Relaxed crystal structures

NiTiTe4 (P4/nbm), relaxed in r2SCAN+rVV10:
{"group": "P4/nbm", "origin": 2, "cell": {"a": 6.495, "c": 7.437}, "sites": [["Ni", "2c", 0.75, 0.25, 0], ["Ti", "2a", 0.25, 0.25, 0], ["Te", "8m", 0.075, 0.925, 0.242]]}

NiTiTe4 (P-3m1), relaxed in r2SCAN+rVV10:
{"group": "P-3m1", "cell": {"a": 3.823, "c": 11.953}, "sites": [["Ni", "1a", 0, 0, 0], ["Ti", "1b", 0, 0, 0.5], ["Te", "2d", "1/3", "2/3", 0.1079], ["Te", "2d", "1/3", "2/3", 0.6402]]}

NiTiTe4 (P21/m), relaxed in r2SCAN+rVV10:
{"group": "P2_1/m", "cell": {"a": 13.056, "b": 3.812, "c": 6.233, "beta": 90.15}, "sites": [["Ni", "2e", 0.1253, 0.25, 0.0057], ["Ti", "2e", 0.3791, 0.75, 0.007], ["Te", "2e", 0.2849, 0.25, 0.2626], ["Te", "2e", 0.5476, 0.75, 0.2719], ["Te", "2e", 0.9596, 0.25, 0.7891], ["Te", "2e", 0.1997, 0.75, 0.7725]]}

NiTiTe4 (P2/m), relaxed in r2SCAN+rVV10:
{"group": "P2/m", "cell": {"a": 5.64, "b": 3.892, "c": 6.665, "beta": 88.75}, "sites": [["Ni", "1a", 0, 0, 0], ["Ti", "1h", 0.5, 0.5, 0.5], ["Te", "2m", 0.2089, 0, 0.3554], ["Te", "2n", 0.7182, 0.5, 0.1355]]}

NiTiTe4 (P2/m), relaxed in r2SCAN+rVV10:
{"group": "P2/m", "cell": {"a": 7.187, "b": 3.638, "c": 5.918, "beta": 96.43}, "sites": [["Ni", "1a", 0, 0, 0], ["Ti", "1c", 0, 0, 0.5], ["Te", "2m", 0.3037, 0, 0.2811], ["Te", "2n", 0.8084, 0.5, 0.2067]]}

NiTiTe4 (P-3m1), relaxed in r2SCAN+rVV10:
{"group": "P-3m1", "cell": {"a": 3.823, "c": 154.241}, "sites": [["Ni", "1a", 0, 0, 0], ["Ni", "2c", 0, 0, 0.0345], ["Ni", "2c", 0, 0, 0.069], ["Ni", "2c", 0, 0, 0.1034], ["Ni", "2c", 0, 0, 0.1379], ["Ni", "2c", 0, 0, 0.1722], ["Ni", "2c", 0, 0, 0.2068], ["Ti", "1b", 0, 0, 0.5], ["Ti", "2c", 0, 0, 0.4576], ["Ti", "2c", 0, 0, 0.4152], ["Ti", "2c", 0, 0, 0.3728], ["Ti", "2c", 0, 0, 0.3304], ["Ti", "2c", 0, 0, 0.288], ["Ti", "2c", 0, 0, 0.2457], ["Te", "2d", "1/3", "2/3", 0.0085], ["Te", "2d", "1/3", "2/3", 0.043], ["Te", "2d", "1/3", "2/3", 0.0775], ["Te", "2d", "1/3", "2/3", 0.1119], ["Te", "2d", "1/3", "2/3", 0.1464], ["Te", "2d", "1/3", "2/3", 0.1807], ["Te", "2d", "1/3", "2/3", 0.2152], ["Te", "2d", "1/3", "2/3", 0.2565], ["Te", "2d", "1/3", "2/3", 0.2989], ["Te", "2d", "1/3", "2/3", 0.3413], ["Te", "2d", "1/3", "2/3", 0.3837], ["Te", "2d", "1/3", "2/3", 0.4261], ["Te", "2d", "1/3", "2/3", 0.4685], ["Te", "2d", "1/3", "2/3", 0.5109], ["Te", "2d", "1/3", "2/3", 0.5533], ["Te", "2d", "1/3", "2/3", 0.5956], ["Te", "2d", "1/3", "2/3", 0.638], ["Te", "2d", "1/3", "2/3", 0.6804], ["Te", "2d", "1/3", "2/3", 0.7228], ["Te", "2d", "1/3", "2/3", 0.7652], ["Te", "2d", "1/3", "2/3", 0.8016], ["Te", "2d", "1/3", "2/3", 0.8363], ["Te", "2d", "1/3", "2/3", 0.8707], ["Te", "2d", "1/3", "2/3", 0.9051], ["Te", "2d", "1/3", "2/3", 0.9395], ["Te", "2d", "1/3", "2/3", 0.974]]}

NiTiTe4 (P3m1), relaxed in r2SCAN+rVV10:
{"group": "P3m1", "cell": {"a": 3.803, "c": 12.29}, "sites": [["Ni", "1a", 0, 0, 0], ["Ti", "1c", "2/3", "1/3", 0.4995], ["Te", "1b", "1/3", "2/3", 0.1067], ["Te", "1c", "2/3", "1/3", 0.8941], ["Te", "1a", 0, 0, 0.3623], ["Te", "1b", "1/3", "2/3", 0.6372]]}

NiTiTe4 (P2/c), relaxed in r2SCAN+rVV10:
{"group": "P2/c", "cell": {"a": 6.297, "b": 7.505, "c": 6.565, "beta": 85.8}, "sites": [["Ni", "2e", 0, 0.1442, 0.25], ["Ti", "2e", 0, 0.5936, 0.25], ["Te", "4g", 0.2112, 0.1127, 0.5672], ["Te", "4g", 0.2758, 0.6316, 0.5584]]}

NiTiTe4 (P21/m), relaxed in r2SCAN+rVV10:
{"group": "P2_1/m", "cell": {"a": 13.164, "b": 3.816, "c": 8.546, "beta": 134.3}, "sites": [["Ni", "2e", 0.1157, 0.25, -0.0238], ["Ti", "2e", 0.3768, 0.75, -0.0185], ["Te", "2e", 0.3888, 0.25, 0.2277], ["Te", "2e", 0.6694, 0.75, 0.2965], ["Te", "2e", 0.8623, 0.25, 0.804], ["Te", "2e", 0.0879, 0.75, 0.7426]]}

NiTiTe4 (P-3m1), relaxed in r2SCAN+rVV10:
{"group": "P-3m1", "cell": {"a": 3.823, "c": 94.978}, "sites": [["Ni", "2c", 0, 0, 0.028], ["Ni", "2c", 0, 0, 0.0839], ["Ni", "2c", 0, 0, 0.1397], ["Ni", "2c", 0, 0, 0.1959], ["Ti", "2c", 0, 0, 0.2591], ["Ti", "2c", 0, 0, 0.3278], ["Ti", "2c", 0, 0, 0.3967], ["Ti", "2c", 0, 0, 0.4656], ["Te", "2d", "1/3", "2/3", 0.0142], ["Te", "2d", "1/3", "2/3", 0.0701], ["Te", "2d", "1/3", "2/3", 0.1259], ["Te", "2d", "1/3", "2/3", 0.1822], ["Te", "2d", "1/3", "2/3", 0.2414], ["Te", "2d", "1/3", "2/3", 0.3102], ["Te", "2d", "1/3", "2/3", 0.379], ["Te", "2d", "1/3", "2/3", 0.4479], ["Te", "2d", "1/3", "2/3", 0.5168], ["Te", "2d", "1/3", "2/3", 0.5856], ["Te", "2d", "1/3", "2/3", 0.6545], ["Te", "2d", "1/3", "2/3", 0.7233], ["Te", "2d", "1/3", "2/3", 0.7904], ["Te", "2d", "1/3", "2/3", 0.8465], ["Te", "2d", "1/3", "2/3", 0.9022], ["Te", "2d", "1/3", "2/3", 0.9582]]}
